Relaxed structures from a DFT study of an adlayer of CH3CH(CH2)CH3 on Al-terminated Al3Ta(110)

They can include metastable forms and reference structures, such as a clean host or a free molecule. Learned potentials proposed many of the starting structures, and made any amorphous part.

A slab (Al66C28H63Ta18), relaxed in rev-vdW-DF2 with the first 48 atoms held:
175
Lattice="10.8783 0 0 -2.7196 12.8247 0 0 0 27.5" pbc="T T F"
Al 1.36 2.138 6
Al 4.079 2.138 6
Al 6.799 2.138 6
Al 9.518 2.138 6
Al -1.36 6.412 6
Al 1.36 6.412 6
Al 4.079 6.412 6
Al 6.799 6.412 6
Al -1.36 10.687 6
Al 1.36 10.687 6
Al 4.079 10.687 6
Al 6.799 10.687 6
Al 0 0 7.36
Ta 2.72 0 7.36
Al 5.439 0 7.36
Ta 8.159 0 7.36
Ta 0 4.275 7.36
Al 2.72 4.275 7.36
Ta 5.439 4.275 7.36
Al 8.159 4.275 7.36
Al 0 8.55 7.36
Ta 2.72 8.55 7.36
Al 5.439 8.55 7.36
Ta 8.159 8.55 7.36
Al 1.36 2.138 8.72
Al 4.079 2.138 8.72
Al 6.799 2.138 8.72
Al 9.518 2.138 8.72
Al -1.36 6.412 8.72
Al 1.36 6.412 8.72
Al 4.079 6.412 8.72
Al 6.799 6.412 8.72
Al -1.36 10.687 8.72
Al 1.36 10.687 8.72
Al 4.079 10.687 8.72
Al 6.799 10.687 8.72
Ta 0 0 10.079
Al 2.72 0 10.079
Ta 5.439 0 10.079
Al 8.159 0 10.079
Al 0 4.275 10.079
Ta 2.72 4.275 10.079
Al 5.439 4.275 10.079
Ta 8.159 4.275 10.079
Ta 0 8.55 10.079
Al 2.72 8.55 10.079
Ta 5.439 8.55 10.079
Al 8.159 8.55 10.079
Al 6.799 2.137 11.337
Al 9.515 6.421 11.344
Al 4.072 6.413 11.36
Al 1.358 10.682 11.361
Al 6.806 10.69 11.37
Al 1.361 2.136 11.479
Al 4.09 2.113 11.476
Al 9.508 2.159 11.479
Al 1.36 6.413 11.487
Al 6.789 6.415 11.477
Al -1.356 10.684 11.514
Al 4.083 10.688 11.494
Ta -0.03 4.308 12.711
Ta 5.427 4.262 12.73
Ta 8.155 8.533 12.741
Ta 8.173 0.018 12.759
Ta 2.725 8.552 12.753
Ta 0.026 12.798 12.761
Al 8.131 4.318 12.919
Al 0.005 8.531 12.95
Al 2.684 4.2 13.046
Al 5.44 8.553 13.008
Al 2.745 12.787 12.964
Al 0.033 0.08 13.138
Al 6.805 2.147 13.926
Al 4.048 6.391 13.943
Al 9.491 6.409 13.931
Al 1.383 10.685 13.956
Al 6.85 10.702 13.96
Al 4.123 2.129 14.262
Al 9.483 2.246 14.268
Al 1.357 6.38 14.307
Al 6.776 6.441 14.309
Al 1.355 2.158 14.37
Al -1.31 10.628 14.367
Al 4.141 10.644 14.358
H 7.787 3.462 15.903
H 5.294 0.679 16
C 4.604 1.533 16.147
C 8.807 3.052 16.06
H -1.485 8.875 16.148
H 9.445 3.949 16.152
H 0.143 5.494 16.331
C 0.855 6.335 16.267
C 6.329 6.312 16.284
C -1.168 9.926 16.288
H 6.769 10.108 16.305
H -1.534 12.541 16.274
H 8.564 0.305 16.368
H 3.663 1.045 16.428
C 1.3 2.578 16.377
H 9.082 6.534 16.397
H 5.276 6.643 16.385
C 3.934 10.658 16.378
H 0.36 3.138 16.506
H 2.087 3.338 16.49
H 6.306 5.224 16.483
H 0.28 7.248 16.496
H 2.934 10.217 16.527
H 0.835 11.877 16.457
H 4.235 4.252 16.575
H 3.205 7.712 16.551
H 3.829 11.726 16.64
H 10.524 0.45 16.693
H 0.861 9.34 16.684
H -2 10.407 16.826
H 7.061 1.04 16.878
H 2.588 5.309 16.99
C 0.648 0.237 17.08
H 6.145 2.705 17.05
H 7.301 8.072 17.06
C 8.106 0.904 17.171
H 4.851 8.889 17.182
C 0.084 9.956 17.179
C 8.835 2.225 17.345
C 5.114 2.404 17.301
C 1.936 6.125 17.331
C 7.192 7.012 17.338
C 6.336 10.399 17.283
C 8.572 6.388 17.365
C 4.879 9.973 17.382
C 0.667 11.345 17.406
H 6.465 11.478 17.403
H 2.473 1.192 17.515
C 1.421 1.496 17.464
H 9.881 1.974 17.534
C 4.35 3.7 17.521
H 8.504 5.309 17.538
C 2.796 7.363 17.514
H 3.356 3.508 17.943
H 2.204 8.187 17.938
H 1.63 11.29 17.932
H -2.179 12.362 17.924
H -0.008 11.954 18.022
H 8.118 0.316 18.102
H 9.215 6.82 18.142
H 6.947 9.9 18.052
H 4.881 4.357 18.228
H 3.632 7.165 18.2
H 5.685 0.659 18.523
H 7.391 3.455 18.479
H -0.548 8.302 18.479
C 5.14 1.609 18.618
C 8.381 2.992 18.598
H 0.685 4.815 18.558
C -0.217 9.344 18.555
C 1.328 5.7 18.674
C 6.582 6.945 18.745
H 9.094 3.793 18.847
H 5.578 7.39 18.78
C 4.384 10.202 18.82
H 4.112 1.369 18.933
C 1.116 1.981 18.893
H 3.343 9.87 18.948
H 0.095 2.362 19.024
H -1.02 9.918 19.048
H 6.5 5.898 19.082
H 0.715 6.512 19.097
H 4.426 11.273 19.075
H 1.802 2.788 19.19
H 0.667 9.375 19.213
H 5.606 2.192 19.428
H 2.115 5.459 19.408
H 8.332 2.312 19.465
H 7.215 7.48 19.472
H 5.006 9.659 19.55
H 1.254 1.151 19.607

A slab (Al66C28H63Ta18), relaxed in rev-vdW-DF2 with the first 48 atoms held:
175
Lattice="10.8783 0 0 -2.7196 12.8247 0 0 0 27.5" pbc="T T F"
Al 1.36 2.138 6
Al 4.079 2.138 6
Al 6.799 2.138 6
Al 9.518 2.138 6
Al -1.36 6.412 6
Al 1.36 6.412 6
Al 4.079 6.412 6
Al 6.799 6.412 6
Al -1.36 10.687 6
Al 1.36 10.687 6
Al 4.079 10.687 6
Al 6.799 10.687 6
Al 0 0 7.36
Ta 2.72 0 7.36
Al 5.439 0 7.36
Ta 8.159 0 7.36
Ta 0 4.275 7.36
Al 2.72 4.275 7.36
Ta 5.439 4.275 7.36
Al 8.159 4.275 7.36
Al 0 8.55 7.36
Ta 2.72 8.55 7.36
Al 5.439 8.55 7.36
Ta 8.159 8.55 7.36
Al 1.36 2.138 8.72
Al 4.079 2.138 8.72
Al 6.799 2.138 8.72
Al 9.518 2.138 8.72
Al -1.36 6.412 8.72
Al 1.36 6.412 8.72
Al 4.079 6.412 8.72
Al 6.799 6.412 8.72
Al -1.36 10.687 8.72
Al 1.36 10.687 8.72
Al 4.079 10.687 8.72
Al 6.799 10.687 8.72
Ta 0 0 10.079
Al 2.72 0 10.079
Ta 5.439 0 10.079
Al 8.159 0 10.079
Al 0 4.275 10.079
Ta 2.72 4.275 10.079
Al 5.439 4.275 10.079
Ta 8.159 4.275 10.079
Ta 0 8.55 10.079
Al 2.72 8.55 10.079
Ta 5.439 8.55 10.079
Al 8.159 8.55 10.079
Al 4.081 2.131 11.337
Al 4.07 6.412 11.359
Al 9.513 6.406 11.358
Al 1.374 10.686 11.355
Al 6.808 10.692 11.353
Al 6.791 2.127 11.477
Al 9.518 2.146 11.476
Al 1.373 2.154 11.494
Al 1.346 6.427 11.491
Al 6.793 6.392 11.49
Al -1.354 10.688 11.496
Al 4.096 10.688 11.485
Ta 8.197 0.002 12.742
Ta -0.032 4.303 12.733
Ta 5.387 4.25 12.731
Ta 8.159 8.521 12.738
Ta 2.73 8.559 12.745
Ta 0.051 12.812 12.75
Al 2.77 12.8 12.932
Al 8.109 4.179 13.026
Al 2.664 4.296 12.968
Al 0.003 8.521 12.984
Al 5.444 8.544 13.029
Al 0.055 0.069 13.1
Al 4.057 2.127 13.902
Al 4.072 6.397 13.941
Al 9.502 6.379 13.945
Al 6.801 10.696 13.919
Al 1.359 10.67 13.952
Al 9.529 2.114 14.296
Al 6.805 6.4 14.336
Al -1.351 10.653 14.312
Al 4.092 10.729 14.301
Al 6.786 1.992 14.396
Al 1.412 2.199 14.363
Al 1.351 6.363 14.358
H 2.391 3.89 15.944
H 5.04 1.146 16.011
H 5.181 2.913 16.122
H 5.744 9.114 16.11
C 5.762 1.973 16.197
C 1.824 2.982 16.219
H 1.914 7.957 16.198
C 9.268 2.579 16.274
H 9.772 3.561 16.32
H 9.394 5.993 16.345
C 6.606 6.235 16.34
C 1.325 7.027 16.283
H 8.02 10.242 16.329
C -1.809 10.579 16.282
C 3.723 11.076 16.265
H 6.851 12.62 16.287
H 2.675 0.3 16.434
H 0.937 9.953 16.355
H 2.669 11.383 16.387
H 8.207 2.808 16.452
H 0.843 3.368 16.541
H 6.406 5.161 16.498
H 3.619 5.418 16.523
H 5.637 6.73 16.518
H 0.285 7.352 16.451
H 4.321 11.977 16.486
H -1.819 11.633 16.598
H -1.085 8.687 16.999
H 3.433 9.079 17.007
H 7.819 7.824 17.12
C 5.527 9.544 17.105
H 0.051 1.701 17.213
H 3.623 2.435 17.217
C 4.067 9.953 17.25
C 9.455 0.201 17.306
H 3.831 6.983 17.348
C -1.014 9.749 17.296
C 0.457 10.127 17.335
H 6.176 10.42 17.251
C 2.356 0.753 17.389
C 9.847 1.674 17.374
C 2.551 2.264 17.376
C 3.325 6.006 17.41
C 8.928 6.005 17.35
C 7.611 6.768 17.369
H 1.305 5.254 17.512
C 1.819 6.23 17.496
H 8.414 0.029 17.614
H 1.308 0.474 17.555
H 7.309 1.463 17.603
H 8.777 4.955 17.636
H 0.586 11.187 17.593
C 6.283 1.839 17.657
H 7.013 3.887 17.874
H 5.812 8.798 17.856
H -1.219 6.441 18.045
H 7.365 12.429 17.986
H 2.546 12.753 18.027
H 1.009 9.524 18.067
H 2.933 0.289 18.2
H 5.314 3.66 18.343
H 3.732 5.489 18.294
C 6.314 3.195 18.357
C 5.513 0.86 18.548
H 8.19 9.624 18.71
C -1.619 9.885 18.702
C 3.812 10.325 18.718
C 9.603 2.21 18.794
C 2.216 2.849 18.756
H 2.475 3.912 18.825
C 7.055 6.718 18.806
C 1.519 6.931 18.832
H 4.586 1.311 18.922
H 9.881 3.271 18.886
H 0.458 7.201 18.931
H 6.055 7.168 18.884
H 2.112 7.854 18.93
H 2.777 10.643 18.896
H 1.148 2.75 18.984
H 4.476 11.149 19.026
H 8.55 2.114 19.089
H -1.525 10.925 19.059
H 6.968 5.678 19.153
H 6.124 0.6 19.428
H 6.619 3.093 19.411
H -1.101 9.235 19.426
H 4.024 9.466 19.376
H 10.197 1.638 19.526
H 2.771 2.32 19.548
H 7.724 7.247 19.504
H 1.782 6.278 19.68

A slab (Al66C32H72Ta18), relaxed in rev-vdW-DF2 with the first 48 atoms held:
188
Lattice="10.8783 0 0 -2.7196 12.8247 0 0 0 27.5" pbc="T T F"
Al 1.36 2.138 6
Al 4.079 2.138 6
Al 6.799 2.138 6
Al 9.518 2.138 6
Al -1.36 6.412 6
Al 1.36 6.412 6
Al 4.079 6.412 6
Al 6.799 6.412 6
Al -1.36 10.687 6
Al 1.36 10.687 6
Al 4.079 10.687 6
Al 6.799 10.687 6
Al 0 0 7.36
Ta 2.72 0 7.36
Al 5.439 0 7.36
Ta 8.159 0 7.36
Ta 0 4.275 7.36
Al 2.72 4.275 7.36
Ta 5.439 4.275 7.36
Al 8.159 4.275 7.36
Al 0 8.55 7.36
Ta 2.72 8.55 7.36
Al 5.439 8.55 7.36
Ta 8.159 8.55 7.36
Al 1.36 2.138 8.72
Al 4.079 2.138 8.72
Al 6.799 2.138 8.72
Al 9.518 2.138 8.72
Al -1.36 6.412 8.72
Al 1.36 6.412 8.72
Al 4.079 6.412 8.72
Al 6.799 6.412 8.72
Al -1.36 10.687 8.72
Al 1.36 10.687 8.72
Al 4.079 10.687 8.72
Al 6.799 10.687 8.72
Ta 0 0 10.079
Al 2.72 0 10.079
Ta 5.439 0 10.079
Al 8.159 0 10.079
Al 0 4.275 10.079
Ta 2.72 4.275 10.079
Al 5.439 4.275 10.079
Ta 8.159 4.275 10.079
Ta 0 8.55 10.079
Al 2.72 8.55 10.079
Ta 5.439 8.55 10.079
Al 8.159 8.55 10.079
Al 4.098 2.149 11.332
Al 9.51 6.412 11.341
Al 1.371 10.695 11.337
Al 6.806 10.684 11.347
Al 1.336 6.422 11.434
Al 6.797 2.132 11.514
Al 9.518 2.139 11.454
Al 1.384 2.152 11.469
Al 4.067 6.404 11.48
Al 6.797 6.392 11.483
Al -1.359 10.697 11.516
Al 4.091 10.682 11.471
Ta 2.781 0.002 12.727
Ta -0.019 4.286 12.719
Ta 5.413 4.269 12.729
Ta 2.694 8.533 12.749
Ta 8.155 8.538 12.733
Ta 5.482 12.81 12.753
Al -0.022 8.56 12.946
Al 0.062 0.006 13.049
Al 5.504 0.023 12.991
Al 8.123 4.17 13.032
Al 2.69 4.34 12.978
Al 5.413 8.444 13.049
Al 4.132 2.171 13.881
Al 9.485 6.396 13.92
Al 1.331 10.681 13.894
Al 6.795 10.652 13.902
Al 9.524 2.094 14.197
Al 1.311 6.439 14.182
Al 4.064 10.696 14.203
Al 1.463 2.078 14.294
Al 6.834 6.38 14.32
Al 4.049 6.393 14.443
Al -1.365 10.59 14.485
Al 6.737 2.136 14.606
H 1.856 8.81 15.717
H 0.615 12.561 15.784
H 5.834 9.356 15.908
H 4.169 4.596 15.974
C 0.459 6.465 16.036
H -0.605 6.788 15.975
H 3.008 3.045 16.118
C 3.598 11.011 16.141
H 4.497 1.018 16.154
C 2.139 2.369 16.217
C 9.698 2.599 16.151
H -0.484 3.451 16.197
H 8.939 5.078 16.239
H 2.59 5.271 16.174
H 6.62 12.578 16.156
C 3.656 5.523 16.296
C 6.725 6.571 16.332
H 0.214 9.163 16.314
H 7.88 10.716 16.308
H 2.513 11.142 16.285
H 4.05 11.999 16.322
H 8.713 3.011 16.402
H 6.524 3.81 16.379
H 0.414 5.407 16.35
H 6.056 7.436 16.424
C -1.931 10.954 16.444
H -1.897 12.057 16.466
C 3.695 0.399 16.586
H 5.129 2.793 16.551
C 6.232 2.759 16.573
C 1.204 8.769 16.604
H 1.372 3.003 16.694
H 6.141 5.709 16.68
H 8.604 7.516 16.827
H 8.077 0.691 16.929
H 0.177 1.129 16.865
H 3.657 9.015 16.927
C 5.629 9.805 16.896
H 6.122 10.779 16.942
C 9.107 0.349 17.051
C 1.1 7.347 17.102
C 4.144 9.982 17.127
C 2.556 1.224 17.158
C 10.074 1.518 17.154
C 7.948 6.725 17.243
H 2.124 6.988 17.233
H 1.715 0.532 17.287
C 8.682 5.397 17.259
H 1.626 9.42 17.373
H 1.453 12.616 17.359
H 6.099 9.155 17.641
H 8.03 4.622 17.674
H -1.527 9.291 17.744
H 0.556 10.941 17.687
H 6.343 0.229 17.774
C 3.959 5.639 17.831
C -1.565 10.388 17.841
H 9.6 5.407 17.857
H 6.433 12.523 17.935
C 6.718 2.39 17.997
H 7.811 2.415 17.95
H 4.884 5.064 17.959
H 4.984 7.571 17.996
H 2.392 4.125 18.146
H -0.579 7.792 18.422
C -0.241 10.881 18.425
C 6.325 1.011 18.535
H 3.74 2.415 18.546
C 4.217 6.987 18.502
C 0.407 7.313 18.469
C 2.896 1.718 18.568
C 10.228 2.054 18.589
H -0.012 2.951 18.607
H 3.307 7.595 18.579
C 3.893 10.366 18.594
C 2.882 4.941 18.681
C 7.609 7.111 18.693
H 7.26 10.364 18.694
H 0.262 6.29 18.843
H 7.17 8.111 18.782
H 2.831 10.592 18.787
H 6.6 4.429 18.862
C 8.268 10.717 18.923
H 4.473 11.261 18.86
H -0.377 11.881 18.859
H 5.319 1.023 18.97
H 2.046 2.229 19.036
H 9.266 2.334 19.044
H 2.11 5.652 18.991
C 6.336 3.394 19.101
H 6.896 6.398 19.132
H 8.22 11.807 19.08
H 3.175 0.873 19.216
H -0.19 1.295 19.242
H 1.007 7.861 19.215
H 0.091 10.217 19.24
H 7.02 0.716 19.339
H 5.261 3.363 19.324
H 8.514 7.093 19.32
H 4.199 9.557 19.275
H 4.561 6.807 19.535
H 3.321 4.532 19.606
H 8.573 10.263 19.88
H 6.865 3.128 20.032

A slab (Al66C32H72Ta18), relaxed in rev-vdW-DF2 with the first 48 atoms held:
188
Lattice="10.8783 0 0 -2.7196 12.8247 0 0 0 27.5" pbc="T T F"
Al 1.36 2.138 6
Al 4.079 2.138 6
Al 6.799 2.138 6
Al 9.518 2.138 6
Al -1.36 6.412 6
Al 1.36 6.412 6
Al 4.079 6.412 6
Al 6.799 6.412 6
Al -1.36 10.687 6
Al 1.36 10.687 6
Al 4.079 10.687 6
Al 6.799 10.687 6
Al 0 0 7.36
Ta 2.72 0 7.36
Al 5.439 0 7.36
Ta 8.159 0 7.36
Ta 0 4.275 7.36
Al 2.72 4.275 7.36
Ta 5.439 4.275 7.36
Al 8.159 4.275 7.36
Al 0 8.55 7.36
Ta 2.72 8.55 7.36
Al 5.439 8.55 7.36
Ta 8.159 8.55 7.36
Al 1.36 2.138 8.72
Al 4.079 2.138 8.72
Al 6.799 2.138 8.72
Al 9.518 2.138 8.72
Al -1.36 6.412 8.72
Al 1.36 6.412 8.72
Al 4.079 6.412 8.72
Al 6.799 6.412 8.72
Al -1.36 10.687 8.72
Al 1.36 10.687 8.72
Al 4.079 10.687 8.72
Al 6.799 10.687 8.72
Ta 0 0 10.079
Al 2.72 0 10.079
Ta 5.439 0 10.079
Al 8.159 0 10.079
Al 0 4.275 10.079
Ta 2.72 4.275 10.079
Al 5.439 4.275 10.079
Ta 8.159 4.275 10.079
Ta 0 8.55 10.079
Al 2.72 8.55 10.079
Ta 5.439 8.55 10.079
Al 8.159 8.55 10.079
Al 1.362 2.141 11.313
Al 9.516 6.415 11.336
Al 1.361 10.698 11.338
Al 1.351 6.435 11.447
Al 6.801 10.681 11.35
Al 4.081 2.141 11.463
Al 6.801 2.141 11.482
Al 9.522 2.13 11.472
Al 4.082 6.407 11.496
Al 6.809 6.384 11.499
Al -1.364 10.688 11.503
Al 4.086 10.694 11.465
Ta 0.002 4.288 12.696
Ta 8.163 8.537 12.741
Ta -0.002 12.819 12.719
Ta 5.438 4.251 12.758
Ta 2.697 8.571 12.751
Ta 5.469 12.818 12.752
Al 5.468 0.088 12.967
Al 8.146 4.163 13.037
Al 2.736 4.363 13.025
Al -0.017 8.581 12.966
Al -2.702 12.785 13.02
Al 5.415 8.42 13.059
Al 1.343 2.177 13.862
Al 9.519 6.39 13.912
Al 6.795 10.636 13.915
Al 1.328 10.718 13.907
Al 4.058 2.126 14.222
Al 1.357 6.467 14.195
Al 4.052 10.699 14.185
Al 9.553 2.064 14.274
Al 6.868 6.377 14.332
Al -1.366 10.673 14.442
Al 6.789 2.146 14.523
Al 4.103 6.343 14.537
H 2.116 8.797 15.726
H 3.02 0.431 15.844
H 2.352 3.641 15.798
H 5.869 9.191 15.801
H -0.471 6.881 16.003
C 3.728 1.248 16.064
H 1.285 2.247 16.142
C 0.585 6.54 16.079
C 3.797 11.123 16.136
C 9.77 2.49 16.249
H 4.264 4.656 16.209
H 0.479 9.256 16.238
H 4.303 12.096 16.216
H 6.543 12.642 16.188
H -0.44 3.362 16.286
H 6.96 3.787 16.312
H 9.115 5.06 16.297
H 4.67 0.764 16.361
H 5.381 3.091 16.375
H 2.726 5.432 16.41
H 0.52 5.489 16.408
C 6.839 6.498 16.36
C -1.628 11.216 16.419
H 2.732 11.301 16.367
H 8.162 11.366 16.408
H -1.208 12.236 16.435
C 6.443 2.823 16.47
H 8.779 2.883 16.497
C 3.804 5.626 16.482
H 6.105 7.297 16.518
C 2.012 2.952 16.581
C 1.432 8.825 16.59
H 6.414 10.71 16.571
H 6.332 5.574 16.666
C 5.836 9.792 16.725
H 8.69 7.515 16.839
H 0.28 1.04 17.032
H 3.834 9.177 16.996
C 1.246 7.425 17.131
C 4.398 10.112 17.108
C 9.227 0.246 17.203
C 3.16 2.15 17.16
C 10.162 1.435 17.281
H 1.459 3.543 17.323
C 8.852 5.406 17.308
C 8.062 6.703 17.26
H 2.251 7.035 17.291
H 1.857 9.493 17.341
H 8.192 0.531 17.384
H 3.948 2.854 17.462
H 6.365 9.208 17.487
H -1.188 9.397 17.503
H 6.253 0.233 17.633
H 0.801 11.296 17.554
C -1.249 10.475 17.724
H 8.244 4.617 17.764
C 6.754 2.367 17.916
H -1.104 5.483 17.893
H 6.778 12.299 17.933
H 7.844 2.297 17.972
C 4.158 5.839 17.996
H 4.994 7.848 17.986
H 5.144 5.378 18.119
H 1.833 0.767 18.195
C 0.088 10.951 18.316
C 6.193 1.025 18.381
C 2.671 1.435 18.425
H -0.452 7.879 18.443
C 0.545 7.422 18.495
C 4.308 7.242 18.575
H 7.597 10.285 18.578
C 4.294 10.542 18.579
H 5.145 1.128 18.67
C 10.248 1.992 18.714
C 7.7 7.1 18.703
H 3.356 7.781 18.667
H 0.016 2.88 18.767
H 3.203 4 18.754
H 6.721 4.387 18.826
H 2.168 5.433 18.823
H 7.199 8.073 18.767
H 4.898 11.437 18.776
H 3.45 0.829 18.895
C 3.202 5.077 18.929
H 0.421 6.404 18.891
H 0.563 10.161 18.913
C 8.596 10.636 18.852
H 3.252 10.779 18.852
C 6.357 3.372 19.012
H -0.094 11.79 18.994
H 9.262 2.287 19.104
H 5.266 3.415 19.137
H 2.317 2.165 19.17
H 7.031 6.356 19.159
H 1.137 7.987 19.234
H -2.361 11.694 19.152
H 6.737 0.685 19.278
H 8.605 7.153 19.329
H 4.649 9.746 19.251
H -0.22 1.236 19.404
H 4.727 7.165 19.592
H -1.958 10.068 19.74
H 6.779 3.043 19.977
H 3.496 5.239 19.98

A slab (Al66C32H72Ta18), relaxed in rev-vdW-DF2 with the first 48 atoms held:
188
Lattice="10.8783 0 0 -2.7196 12.8247 0 0 0 27.5" pbc="T T F"
Al 1.36 2.138 6
Al 4.079 2.138 6
Al 6.799 2.138 6
Al 9.518 2.138 6
Al -1.36 6.412 6
Al 1.36 6.412 6
Al 4.079 6.412 6
Al 6.799 6.412 6
Al -1.36 10.687 6
Al 1.36 10.687 6
Al 4.079 10.687 6
Al 6.799 10.687 6
Al 0 0 7.36
Ta 2.72 0 7.36
Al 5.439 0 7.36
Ta 8.159 0 7.36
Ta 0 4.275 7.36
Al 2.72 4.275 7.36
Ta 5.439 4.275 7.36
Al 8.159 4.275 7.36
Al 0 8.55 7.36
Ta 2.72 8.55 7.36
Al 5.439 8.55 7.36
Ta 8.159 8.55 7.36
Al 1.36 2.138 8.72
Al 4.079 2.138 8.72
Al 6.799 2.138 8.72
Al 9.518 2.138 8.72
Al -1.36 6.412 8.72
Al 1.36 6.412 8.72
Al 4.079 6.412 8.72
Al 6.799 6.412 8.72
Al -1.36 10.687 8.72
Al 1.36 10.687 8.72
Al 4.079 10.687 8.72
Al 6.799 10.687 8.72
Ta 0 0 10.079
Al 2.72 0 10.079
Ta 5.439 0 10.079
Al 8.159 0 10.079
Al 0 4.275 10.079
Ta 2.72 4.275 10.079
Al 5.439 4.275 10.079
Ta 8.159 4.275 10.079
Ta 0 8.55 10.079
Al 2.72 8.55 10.079
Ta 5.439 8.55 10.079
Al 8.159 8.55 10.079
Al 9.515 6.415 11.337
Al 4.094 2.135 11.367
Al 6.797 2.126 11.43
Al 1.34 6.429 11.447
Al 1.361 10.686 11.351
Al 6.807 10.687 11.35
Al 9.508 2.144 11.499
Al 1.378 2.16 11.469
Al 4.071 6.409 11.483
Al 6.808 6.392 11.488
Al -1.36 10.704 11.5
Al 4.103 10.666 11.474
Ta 2.76 0.011 12.735
Ta -0.029 4.297 12.727
Ta 8.16 8.553 12.716
Ta 5.465 12.816 12.73
Ta 5.432 4.269 12.759
Ta 2.701 8.554 12.762
Al -0.013 8.573 12.927
Al 2.754 12.74 12.855
Al 2.708 4.376 12.991
Al 5.418 8.494 13.049
Al 0.048 0.072 13.082
Al 8.125 4.204 13.075
Al 9.487 6.421 13.907
Al 1.352 10.698 13.935
Al 6.82 10.691 13.914
Al 4.104 2.127 13.981
Al 6.701 1.998 14.139
Al 1.307 6.463 14.202
Al 1.398 2.242 14.267
Al 6.846 6.498 14.316
Al 4.098 10.731 14.282
Al 9.453 2.062 14.41
Al -1.315 10.614 14.378
Al 4.054 6.439 14.459
H 5.204 0.261 15.615
C 5.295 1.35 15.734
H 4.242 1.681 15.938
H 4.208 4.662 16.032
H -0.577 6.972 15.959
H 2.437 8.481 16.001
H -1.086 12.603 15.95
C 0.434 6.507 16.051
H 6.296 9.666 16.062
H 0.173 0.74 16.15
C 1.828 2.701 16.225
H 8.807 5.289 16.172
H 2.647 5.352 16.245
H 0.819 9.15 16.172
H 8.687 9.261 16.234
H 2.712 3.35 16.259
H 9.86 3.593 16.32
H 0.251 5.45 16.311
C 3.716 5.603 16.347
C 6.63 6.738 16.324
C -1.722 10.255 16.342
C 3.884 11.07 16.266
C 9.259 2.67 16.374
H 8.22 3.031 16.375
H 5.941 7.59 16.416
H 8.296 10.935 16.444
H 4.313 12.077 16.404
H 0.988 3.349 16.535
H 6.282 3.797 16.513
H 2.807 11.153 16.488
H 6.048 5.853 16.597
C 1.069 0.376 16.677
C 1.607 8.607 16.716
H 7.083 1.426 16.905
H 0.75 11.491 16.901
H 9.028 0.035 16.957
C 6.028 1.693 17.042
H 8.455 7.674 17.041
H 4.111 9.098 17.033
H 2.988 1.118 17.08
C 6.023 10.025 17.072
C 1.963 1.507 17.176
C 8.563 5.534 17.218
C 1.14 7.24 17.189
H 6.479 11.007 17.224
C 5.899 3.169 17.333
C 7.798 6.829 17.31
C 4.521 10.094 17.251
H 2.048 6.678 17.385
H 4.835 3.395 17.456
H 1.956 9.235 17.542
H -1.994 12.545 17.478
H 7.935 4.723 17.593
H -0.202 1.9 17.712
C 9.596 1.991 17.716
H -0.43 9.258 17.66
C -0.903 10.239 17.656
H 9.49 5.535 17.797
H 6.497 9.335 17.779
C 0.239 11.245 17.846
C 9.052 0.58 17.911
C 4.043 5.743 17.881
H 5.062 5.349 17.996
H 4.836 7.752 18.108
H 2.765 12.654 18.074
C 5.49 0.91 18.246
H 8.04 0.573 18.332
H 6.407 3.449 18.267
H 3.195 3.783 18.33
H -0.097 12.182 18.299
H -0.655 7.589 18.446
H 4.466 1.225 18.484
C 0.377 7.229 18.525
H 0.987 10.825 18.537
H 9.682 0.015 18.617
C 4.104 7.099 18.581
H 3.146 7.628 18.631
C 1.78 1.818 18.689
C 3.153 4.808 18.705
H 2.096 5.111 18.684
C 4.21 10.425 18.719
C 7.387 6.987 18.786
H 1.195 2.729 18.872
H 0.332 6.206 18.933
H 8.351 9.451 18.904
C -1.791 10.264 18.909
H 3.128 10.458 18.916
C 9.288 2.82 18.973
H 9.808 3.788 18.971
H 6.815 7.898 18.999
H -2.344 11.213 19.003
H 4.629 11.404 18.993
H 6.107 1.115 19.137
H 8.212 3.013 19.096
H 6.771 6.13 19.102
H 1.273 0.987 19.206
H 2.745 1.959 19.196
H 0.895 7.854 19.273
H 8.283 6.998 19.429
H 4.651 9.675 19.396
H 4.433 6.939 19.621
H 3.476 4.795 19.76
H -1.173 10.152 19.816
H 9.624 2.264 19.865
